Relaxed surfaces of BTiIn (P-6m2)

Miller indices refer to the conventional cell with roughly a = 3.1 Å, c = 10.6 Å. A slab's termination, or an adsorbate's site, needn't be the most stable one. Unless it was free, the lattice is the bulk crystal's, which may come from another functional.

A (0001) slab (2 B, 2 In and 2 Ti atoms), relaxed in RPBE:
6
Lattice="3.1485 0 0 -1.5743 2.7267 0 0 0 22.5978" pbc="T T F"
In 0 1.818 7.305
Ti 0 0 9.768
B 1.574 0.909 11.299
B 0 1.818 11.299
Ti 0 0 12.83
In 0 1.818 15.293

A (0001) slab with CO added as an adsorbate (8 B, 1 C, 8 In, 1 O and 8 Ti atoms), relaxed in RPBE with the first 16 atoms held:
26
Lattice="6.2971 0 0 -3.1485 5.4534 0 0 0 22.5978" pbc="T T F"
In 0 1.818 6.055
In 3.149 1.818 6.055
In -1.574 4.545 6.055
In 1.574 4.545 6.055
Ti 0 0 8.518
Ti 3.149 0 8.518
Ti -1.574 2.727 8.518
Ti 1.574 2.727 8.518
B 1.574 0.909 10.049
B 4.723 0.909 10.049
B 0 1.818 10.049
B 3.149 1.818 10.049
B 0 3.636 10.049
B 3.149 3.636 10.049
B -1.574 4.545 10.049
B 1.574 4.545 10.049
Ti 0 0 11.584
Ti 3.149 0 11.584
Ti -1.574 2.727 11.583
Ti 1.574 2.727 11.584
In 0 1.818 14.046
In 3.149 1.818 14.046
In -1.574 4.545 14.046
In 1.574 4.545 14.045
C 0.55 2.837 18.946
O 0.457 3.869 19.422
